Relaxed structures from a DFT study of these cases, among others:
- the (102) surface of RhSi (Pnma)
- the (201) surface of RhSi (Pnma)
- the (011) surface of RhSi (Pnma)
- the (100) surface of RhSi (Pnma)
- the (001) surface of RhSi (Pnma)
- the (101) surface of RhSi (Pnma)
- the (111) surface of RhSi (Pnma)
- the (110) surface of RhSi (Pnma)

They can include metastable forms and reference structures, such as a clean host or a free molecule. Learned potentials proposed many of the starting structures, and made any amorphous part.

A slab (18 Rh and 20 Si atoms), relaxed in rev-vdW-DF2 with the first 10 atoms held:
38
Lattice="6.3785 0 0 0 6.3928 0 0 0 26" pbc="T T F"
Rh 4.686 1.294 10.918
Rh 1.521 4.491 10.931
Si 2.411 0.366 11.428
Si 6.228 6.027 11.778
Rh 0.74 1.902 12.274
Rh 3.953 5.098 12.288
Si 4.843 2.83 12.784
Si 2.282 3.563 13.135
Rh 3.172 1.294 13.631
Rh 0.007 4.491 13.645
Si 5.398 0.216 6.204
Si 2.554 6.254 6.524
Rh 3.75 1.8 6.892
Rh 0.608 5.121 6.977
Si 1.548 2.827 7.265
Si 5.306 3.552 7.639
Rh 6.264 1.313 8.15
Rh 3.089 4.464 8.171
Si 3.972 0.371 8.756
Si 1.386 6.018 9.079
Rh 2.27 1.9 9.542
Rh 5.492 5.091 9.557
Si 6.366 2.818 10.041
Si 3.796 3.573 10.404
Si 0.897 0.377 14.158
Si 4.706 6.014 14.521
Rh 5.58 1.895 15.005
Rh 2.423 5.096 15.02
Si 3.307 2.822 15.484
Si 0.721 3.567 15.806
Rh 1.604 1.268 16.391
Rh 4.808 4.509 16.412
Si 5.765 0.355 16.924
Si 3.146 6.023 17.297
Rh 4.085 1.925 17.585
Rh 0.943 4.996 17.671
Si 2.139 3.057 18.038
Si 5.675 3.412 18.358

A slab (20 Rh and 20 Si atoms), relaxed in rev-vdW-DF2 with the first 8 atoms held:
40
Lattice="6.3785 0 0 0 6.3928 0 0 0 27" pbc="T T F"
Si 3.796 3.563 11.428
Rh 4.686 1.294 11.924
Rh 1.521 4.491 11.937
Si 2.411 0.366 12.434
Si 6.228 6.027 12.784
Rh 0.74 1.902 13.281
Rh 3.953 5.098 13.294
Si 4.843 2.83 13.791
Si 0.202 3.346 6.177
Rh 1.111 1.256 6.603
Rh 4.581 4.511 6.727
Si 5.386 0.345 7.032
Si 2.806 6.075 7.292
Rh 0.646 5.077 7.843
Rh 3.738 1.858 7.903
Si 1.548 2.799 8.316
Si 5.303 3.537 8.758
Rh 6.192 1.283 9.24
Rh 3.05 4.494 9.204
Si 3.921 0.368 9.72
Si 1.358 6.013 10.057
Rh 2.243 1.904 10.58
Rh 5.461 5.097 10.597
Si 6.364 2.83 11.082
Si 2.276 3.563 14.136
Rh 3.178 1.295 14.621
Rh 0.019 4.489 14.638
Si 0.904 0.38 15.161
Si 4.719 6.025 15.499
Rh 5.59 1.899 16.014
Rh 2.448 5.11 15.978
Si 3.338 2.855 16.461
Si 0.714 3.594 16.902
Rh 4.902 4.534 17.315
Rh 1.616 1.315 17.375
Si 5.834 0.317 17.926
Si 3.254 6.047 18.186
Rh 4.059 1.881 18.492
Rh 1.151 5.137 18.615
Si 2.059 3.046 19.041

A slab (24 Rh and 22 Si atoms), relaxed in rev-vdW-DF2 with the first 8 atoms held:
46
Lattice="3.1075 0 0 0 13.9463 0 0 0 28" pbc="T T F"
Si 2.331 11.954 12.33
Rh 2.331 9.468 12.358
Rh 2.331 3.051 12.601
Si 0.777 1.226 12.947
Si 2.331 7.24 13.314
Rh 0.777 5.414 13.66
Si 0.777 10.458 13.931
Rh 0.777 12.944 13.903
Rh 0.776 1.835 6.191
Si 0.778 7.045 6.367
Rh 0.778 9.438 6.475
Si 2.33 0.333 7.141
Rh 2.329 11.891 7.212
Rh 2.331 5.417 7.42
Si 0.777 3.535 7.797
Si 2.331 9.548 8.206
Rh 0.777 7.659 8.644
Si 0.776 12.741 8.779
Rh 0.776 1.283 8.869
Rh 2.331 3.654 9.766
Si 2.331 6.106 9.754
Rh 2.33 11.168 10.024
Si 0.777 9.348 10.425
Si 2.33 1.391 10.757
Rh 0.777 13.488 11.108
Si 0.777 4.608 11.376
Rh 0.777 7.088 11.38
Rh 2.331 1.377 14.88
Si 2.331 3.858 14.885
Rh 2.33 8.923 15.153
Si 0.777 7.075 15.504
Si 2.331 13.064 15.836
Rh 0.777 11.244 16.237
Si 0.777 2.359 16.507
Rh 0.777 4.812 16.495
Rh 2.33 7.182 17.392
Si 2.33 9.67 17.482
Rh 2.331 0.807 17.617
Si 0.778 12.863 18.055
Si 2.33 4.931 18.463
Rh 0.777 3.048 18.841
Rh 0.776 10.52 19.048
Si 0.777 8.133 19.12
Rh 2.331 12.975 19.786
Si 2.33 1.421 19.894
Rh 2.33 6.63 20.07

A slab (22 Rh and 22 Si atoms), relaxed in rev-vdW-DF2 with the first 8 atoms held:
44
Lattice="3.1075 0 0 0 13.9463 0 0 0 27" pbc="T T F"
Rh 2.331 9.468 12.115
Si 2.331 11.954 12.087
Rh 2.331 3.051 12.358
Si 0.777 1.226 12.704
Si 2.331 7.24 13.071
Rh 0.777 5.414 13.417
Si 0.777 10.458 13.688
Rh 0.777 12.944 13.66
Si 0.777 7 6.125
Rh 0.777 9.368 6.216
Si 2.331 0.186 7.02
Rh 2.331 11.782 7.024
Rh 2.331 5.391 7.206
Si 0.777 3.577 7.645
Si 2.331 9.505 7.961
Rh 0.777 7.635 8.4
Rh 0.777 1.309 8.457
Si 0.777 12.665 8.557
Si 2.331 6.101 9.532
Rh 2.331 3.63 9.559
Rh 2.331 11.145 9.809
Si 0.777 9.331 10.179
Si 2.331 1.38 10.478
Rh 0.777 13.512 10.822
Rh 0.777 7.089 11.143
Si 0.777 4.612 11.151
Rh 2.331 1.377 14.632
Si 2.331 3.853 14.624
Rh 2.331 8.899 14.953
Si 0.777 7.085 15.298
Si 2.331 13.08 15.596
Rh 0.777 11.267 15.967
Si 0.777 2.365 16.243
Rh 0.777 4.836 16.216
Si 2.331 9.747 17.218
Rh 2.331 7.156 17.318
Rh 2.331 0.83 17.375
Si 0.777 12.907 17.814
Si 2.331 4.888 18.131
Rh 0.777 3.074 18.569
Si 0.777 8.279 18.755
Rh 0.777 10.63 18.751
Rh 2.331 13.043 19.558
Si 2.331 1.465 19.651

A slab (24 Rh and 24 Si atoms), relaxed in rev-vdW-DF2 with the first 8 atoms held:
48
Lattice="3.1075 0 0 0 13.9463 0 0 0 28" pbc="T T F"
Si 2.331 1.379 12.091
Rh 0.777 13.499 12.437
Si 0.777 4.597 12.708
Rh 0.777 7.083 12.68
Rh 2.331 9.468 13.688
Si 2.331 11.954 13.66
Rh 2.331 3.051 13.931
Si 0.777 1.226 14.277
Rh 2.331 5.895 6.118
Si 2.331 8.268 6.071
Rh 2.334 13.396 6.371
Si 0.778 11.677 6.673
Si 2.329 3.618 6.951
Rh 0.776 1.827 7.281
Rh 0.777 9.398 7.478
Si 0.777 6.785 7.608
Si 2.329 0.295 8.535
Rh 2.331 11.697 8.628
Rh 2.331 5.266 8.857
Si 0.777 3.444 9.143
Si 2.331 9.473 9.514
Rh 0.777 7.661 9.849
Rh 0.776 1.248 10.125
Si 0.777 12.717 10.161
Rh 2.331 3.605 11.143
Si 2.331 6.1 11.113
Rh 2.331 11.143 11.391
Si 0.777 9.321 11.715
Si 2.331 7.23 14.653
Rh 0.777 5.408 14.977
Rh 0.777 12.946 15.226
Si 0.777 10.451 15.255
Rh 2.331 1.356 16.243
Si 2.33 3.834 16.207
Rh 2.331 8.89 16.519
Si 0.777 7.078 16.854
Si 2.331 13.107 17.225
Rh 0.777 11.285 17.511
Rh 0.777 4.854 17.74
Si 0.777 2.309 17.834
Si 2.331 9.766 18.76
Rh 2.331 7.153 18.89
Rh 2.331 0.778 19.087
Si 0.778 12.933 19.417
Si 2.33 4.874 19.696
Rh 0.776 3.155 19.997
Rh 0.777 10.655 20.25
Si 0.777 8.283 20.297

A slab (22 Rh and 22 Si atoms), relaxed in rev-vdW-DF2 with the first 8 atoms held:
44
Lattice="3.1075 0 0 0 13.9463 0 0 0 27" pbc="T T F"
Si 2.331 1.379 11.82
Rh 0.777 13.499 12.166
Si 0.777 4.597 12.437
Rh 0.777 7.083 12.409
Rh 2.331 9.468 13.417
Si 2.331 11.954 13.389
Rh 2.331 3.051 13.66
Si 0.777 1.226 14.006
Rh 2.33 13.352 6.096
Si 0.777 11.61 6.392
Si 2.331 3.572 6.786
Rh 0.777 1.826 7.071
Si 0.777 7.032 7.334
Rh 0.777 9.423 7.392
Si 2.331 0.271 8.27
Rh 2.331 5.354 8.391
Rh 2.331 11.728 8.358
Si 0.777 3.5 8.91
Si 2.331 9.468 9.214
Rh 0.777 7.614 9.638
Rh 0.777 1.253 9.859
Si 0.777 12.718 9.9
Rh 2.331 3.627 10.833
Si 2.331 6.095 10.812
Rh 2.331 11.135 11.107
Si 0.777 9.312 11.457
Si 2.33 7.239 14.369
Rh 0.777 5.416 14.72
Si 0.777 10.456 15.015
Rh 0.777 12.923 14.993
Si 2.33 3.833 15.927
Rh 2.33 1.351 15.967
Rh 2.331 8.936 16.188
Si 0.777 7.083 16.613
Si 2.33 13.051 16.916
Rh 0.777 11.197 17.435
Rh 0.777 4.823 17.468
Si 0.777 2.333 17.556
Rh 2.33 7.127 18.434
Si 2.33 9.518 18.492
Rh 2.33 0.779 18.755
Si 0.777 12.979 19.04
Si 2.33 4.94 19.434
Rh 0.776 3.198 19.73

A slab (20 Rh and 22 Si atoms), relaxed in rev-vdW-DF2 with the first 8 atoms held:
42
Lattice="3.1075 0 0 0 13.9463 0 0 0 27" pbc="T T F"
Si 2.331 1.379 11.474
Rh 0.777 13.499 11.82
Si 0.777 4.597 12.091
Rh 0.777 7.083 12.063
Si 2.331 11.954 13.043
Rh 2.331 9.468 13.071
Rh 2.331 3.051 13.314
Si 0.777 1.226 13.66
Si 0.777 11.447 6.015
Si 2.331 3.638 6.437
Rh 0.778 1.899 6.826
Si 0.773 6.985 7.008
Rh 0.777 9.361 7.073
Si 2.331 0.248 7.82
Rh 2.33 11.75 7.88
Rh 2.329 5.379 8.076
Si 0.777 3.507 8.589
Si 2.33 9.488 8.883
Rh 0.776 7.615 9.315
Rh 0.777 1.227 9.53
Si 0.777 12.722 9.511
Rh 2.331 3.627 10.492
Si 2.33 6.098 10.477
Rh 2.331 11.164 10.731
Si 0.777 9.326 11.111
Si 2.331 7.225 14.023
Rh 0.777 5.387 14.402
Rh 0.777 12.925 14.642
Si 0.777 10.453 14.657
Rh 2.33 1.378 15.604
Si 2.331 3.829 15.623
Rh 2.331 8.937 15.819
Si 0.778 7.063 16.251
Si 2.331 13.044 16.545
Rh 0.777 11.172 17.057
Si 0.777 2.357 17.313
Rh 0.777 4.801 17.254
Rh 2.331 7.19 18.061
Si 2.331 9.566 18.126
Rh 2.33 0.706 18.307
Si 0.777 12.913 18.697
Si 2.332 5.104 19.119

A slab (20 Rh and 20 Si atoms), relaxed in rev-vdW-DF2 with the first 8 atoms held:
40
Lattice="3.1075 0 0 0 13.9463 0 0 0 26" pbc="T T F"
Si 2.331 1.379 11.107
Rh 0.777 13.499 11.453
Si 0.777 4.597 11.724
Rh 0.777 7.083 11.696
Rh 2.331 9.468 12.704
Si 2.331 11.954 12.676
Rh 2.331 3.051 12.947
Si 0.777 1.226 13.293
Si 2.331 3.6 6.078
Rh 0.777 1.858 6.456
Si 0.776 7.056 6.67
Rh 0.777 9.427 6.8
Si 2.331 0.244 7.501
Rh 2.33 11.801 7.579
Rh 2.33 5.389 7.688
Si 0.777 3.511 8.208
Si 2.331 9.51 8.55
Rh 0.777 7.624 8.959
Si 0.777 12.714 9.123
Rh 0.777 1.246 9.177
Rh 2.331 3.643 10.12
Si 2.331 6.102 10.102
Rh 2.331 11.16 10.375
Si 0.777 9.334 10.76
Si 2.331 7.217 13.64
Rh 0.777 5.391 14.025
Si 0.777 10.449 14.298
Rh 0.777 12.908 14.28
Rh 2.331 1.358 15.222
Si 2.331 3.837 15.277
Rh 2.33 8.926 15.441
Si 0.776 7.041 15.85
Si 2.33 13.04 16.192
Rh 0.776 11.162 16.712
Rh 0.777 4.75 16.821
Si 0.777 2.361 16.899
Rh 2.33 7.124 17.6
Si 2.33 9.495 17.73
Rh 2.331 0.747 17.944
Si 0.777 12.951 18.321

A slab (22 Rh and 22 Si atoms), relaxed in rev-vdW-DF2 with the first 10 atoms held:
44
Lattice="6.3785 0 0 -1.5139 6.9449 0 0 0 28" pbc="T T F"
Rh 5.467 1.093 11.828
Rh 4.686 4 12.053
Si 2.411 3.345 12.885
Rh 0.74 5.09 13.065
Si 3.796 0.01 13.208
Si 4.843 6.144 13.171
Rh 1.521 1.063 13.314
Si -0.15 2.808 13.494
Rh 3.953 2.153 14.326
Rh 3.172 5.061 14.551
Si 3.25 1.121 6.242
Rh 0.602 5.977 7.056
Rh 1.245 1.885 7.279
Si 5.444 1.107 7.762
Rh 3.758 2.885 8.044
Si 1.539 4.053 8.086
Si 5.268 4.797 8.181
Rh 3.125 5.828 8.382
Si 2.835 0.617 8.616
Rh 0.598 0.036 9.391
Rh -0.204 2.951 9.528
Si 3.942 2.309 10.362
Rh 2.235 4.021 10.573
Si -0.023 5.077 10.671
Si 3.762 5.884 10.697
Rh 3.015 0.027 10.879
Si 1.339 1.775 10.999
Si 0.922 4.378 15.38
Rh -0.754 6.126 15.5
Si 4.877 0.27 15.682
Si 2.284 1.076 15.708
Rh 0.026 2.132 15.806
Si 4.697 3.844 16.017
Rh 2.465 3.202 16.851
Rh 1.663 6.118 16.988
Si -0.574 5.536 17.763
Rh 5.514 0.326 17.997
Si 3.371 1.356 18.198
Si 0.722 2.101 18.293
Rh 4.882 3.269 18.335
Si 3.196 5.047 18.618
Rh 1.016 4.269 19.1
Rh 1.659 0.176 19.323
Si -0.989 5.033 20.137

A slab (22 Rh and 20 Si atoms), relaxed in rev-vdW-DF2 with the first 10 atoms held:
42
Lattice="6.3785 0 0 -1.5139 6.9449 0 0 0 26" pbc="T T F"
Rh 5.467 1.093 10.996
Rh 4.686 4 11.221
Si 2.411 3.345 12.053
Rh 0.74 5.09 12.232
Si 4.843 6.144 12.339
Si 3.796 0.01 12.376
Rh 1.521 1.063 12.482
Si -0.15 2.808 12.662
Rh 3.953 2.153 13.494
Rh 3.172 5.061 13.719
Rh 0.505 5.82 6.227
Rh 1.112 1.866 6.49
Si 5.345 1.16 7.085
Rh 3.736 2.937 7.303
Si 1.53 4.001 7.265
Si 5.233 4.825 7.433
Si 2.814 0.656 7.553
Rh 3.055 5.854 7.601
Rh 0.573 0.057 8.588
Rh -0.216 2.968 8.751
Si 3.903 2.297 9.546
Rh 2.21 4.032 9.771
Si -0.018 5.105 9.849
Si 3.749 5.88 9.893
Rh 3.036 0.035 9.965
Si 1.36 1.766 10.163
Si 0.901 4.388 14.552
Rh -0.775 6.118 14.75
Si 4.891 0.274 14.823
Si 2.279 1.048 14.866
Rh 0.051 2.121 14.943
Si 4.737 3.856 15.169
Rh 2.478 3.186 15.963
Rh 1.688 6.096 16.127
Rh 5.585 0.299 17.114
Si -0.552 5.497 17.162
Si 3.407 1.329 17.282
Rh 4.905 3.216 17.412
Si 0.731 2.152 17.45
Si 3.295 4.994 17.63
Rh 1.15 4.286 18.225
Rh 1.757 0.334 18.488

A slab (20 Rh and 20 Si atoms), relaxed in rev-vdW-DF2 with the first 10 atoms held:
40
Lattice="6.3785 0 0 -1.5139 6.9449 0 0 0 26" pbc="T T F"
Rh 5.467 1.093 10.771
Rh 4.686 4 10.996
Si 2.411 3.345 11.828
Rh 0.74 5.09 12.008
Si 4.843 6.144 12.114
Si 3.796 0.01 12.151
Rh 1.521 1.063 12.257
Si -0.15 2.808 12.437
Rh 3.953 2.153 13.269
Rh 3.172 5.061 13.494
Rh 1.171 1.828 6.25
Si 5.38 1.105 6.829
Rh 3.83 2.905 7.032
Si 1.643 3.906 7.114
Si 2.834 0.599 7.301
Si 5.211 4.825 7.29
Rh 3.02 5.818 7.372
Rh 0.58 0.029 8.334
Rh -0.154 2.971 8.475
Si 3.915 2.28 9.288
Rh 2.234 4.017 9.557
Si 0.001 5.084 9.633
Rh 3.048 0.009 9.717
Si 3.76 5.88 9.675
Si 1.374 1.745 9.937
Si 0.887 4.409 14.329
Rh -0.788 6.144 14.549
Si 4.879 0.273 14.59
Si 2.26 1.069 14.633
Rh 0.027 2.136 14.707
Si 4.724 3.873 14.977
Rh 2.414 3.182 15.791
Rh 1.681 6.124 15.931
Rh 5.62 0.335 16.893
Si 3.429 1.328 16.976
Si -0.573 5.555 16.964
Si 0.617 2.248 17.151
Rh 4.809 3.248 17.234
Si 3.259 5.048 17.436
Rh 1.089 4.325 18.016

A slab (22 Rh and 24 Si atoms), relaxed in rev-vdW-DF2 with the first 12 atoms held:
46
Lattice="6.3785 0 0 -1.5139 6.9449 0 0 0 27" pbc="T T F"
Rh 2.254 4.029 11.175
Si -0.021 5.083 11.282
Si 3.796 5.894 11.319
Rh 3.035 0.003 11.425
Si 1.364 1.748 11.605
Rh 5.467 1.093 12.437
Rh 4.686 4 12.662
Si 2.411 3.345 13.494
Rh 0.74 5.09 13.673
Si 3.796 0.01 13.816
Si 4.843 6.144 13.78
Rh 1.521 1.063 13.923
Si -1.014 6.934 6.141
Rh 5.404 1.783 6.169
Si 3.276 2.745 6.313
Si 0.41 3.723 6.459
Rh 4.615 4.707 6.522
Si 2.86 6.48 6.531
Rh 0.675 5.909 7.42
Rh 1.477 1.855 7.499
Si 5.441 1.214 8.464
Rh 3.772 2.936 8.734
Si 1.546 3.953 8.788
Si 5.312 4.801 8.831
Rh 3.076 5.843 8.899
Si 2.916 0.649 9.087
Rh 0.631 0.025 9.885
Rh -0.166 2.932 10.154
Si 3.923 2.274 11.019
Si -0.148 2.819 14.079
Rh 3.941 2.161 14.944
Rh 3.144 5.068 15.214
Si 0.859 4.444 16.012
Rh -0.815 6.195 16.2
Si 4.842 0.292 16.268
Si 2.228 1.141 16.311
Rh 0.003 2.157 16.365
Si 4.712 3.88 16.635
Rh 2.297 3.238 17.6
Rh 1.586 6.129 17.679
Rh 5.538 0.386 18.577
Si 3.364 1.371 18.639
Si -0.599 5.558 18.568
Si 0.498 2.348 18.786
Rh 4.749 3.31 18.93
Si 3.275 5.104 18.958

A slab (22 Rh and 22 Si atoms), relaxed in rev-vdW-DF2 with the first 12 atoms held:
44
Lattice="6.3785 0 0 -1.5139 6.9449 0 0 0 26" pbc="T T F"
Rh 2.254 4.029 10.996
Si -0.021 5.083 11.103
Si 3.796 5.894 11.139
Rh 3.035 0.003 11.246
Si 1.364 1.748 11.425
Rh 5.467 1.093 12.257
Rh 4.686 4 12.482
Si 2.411 3.345 13.315
Rh 0.74 5.09 13.494
Si 3.796 0.01 13.637
Si 4.843 6.144 13.601
Rh 1.521 1.063 13.744
Rh 5.305 1.717 5.939
Si 0.306 3.748 6.178
Si 3.212 2.558 6.251
Si 3.069 6.463 6.392
Rh 4.471 4.542 6.451
Rh 0.66 5.841 7.263
Rh 1.317 1.956 7.485
Si 5.438 1.234 8.232
Rh 3.727 2.957 8.633
Si 1.51 4.033 8.587
Si 5.294 4.846 8.648
Rh 3.048 5.888 8.743
Si 2.865 0.672 8.905
Rh 0.606 0.062 9.733
Rh -0.178 2.967 9.97
Si 3.918 2.258 10.858
Si -0.143 2.835 13.882
Rh 3.953 2.126 14.77
Rh 3.168 5.031 15.006
Si 0.91 4.421 15.835
Rh -0.787 6.15 15.996
Si 4.859 0.247 16.093
Rh 0.048 2.136 16.108
Si 2.265 1.061 16.153
Si 4.716 3.859 16.507
Rh 2.458 3.138 17.254
Rh 1.601 6.198 17.477
Rh 5.682 0.553 18.29
Si -0.81 5.576 18.347
Si 0.564 2.536 18.489
Si 3.468 1.346 18.562
Rh 4.848 3.376 18.8
